Relaxed surfaces of TaNb3C4 (Pm-3m)

Miller indices refer to the conventional cell with roughly a = 4.5 Å. A slab's termination, or an adsorbate's site, needn't be the most stable one. Unless it was free, the lattice is the bulk crystal's, which may come from another functional.

A (100) slab (12 C, 9 Nb and 3 Ta atoms), relaxed in r2SCAN with the first 8 atoms held:
24
Lattice="4.4767 0 0 0 4.4767 0 0 0 26.0917" pbc="T T F"
Ta 0 0 11.927
C 2.238 0 11.927
C 0 2.238 11.927
Nb 2.238 2.238 11.927
C 0 0 14.165
Nb 2.238 0 14.165
Nb 0 2.238 14.165
C 2.238 2.238 14.165
C 2.238 0 7.404
C 0 2.238 7.404
Ta 0 0 7.602
Nb 2.238 2.238 7.591
C 0 0 9.672
Nb 2.238 0 9.73
Nb 0 2.238 9.73
C 2.238 2.238 9.665
Ta 0 0 16.361
C 2.238 0 16.422
C 0 2.238 16.422
Nb 2.238 2.238 16.364
Nb 2.238 0 18.498
Nb 0 2.238 18.498
C 0 0 18.652
C 2.238 2.238 18.694
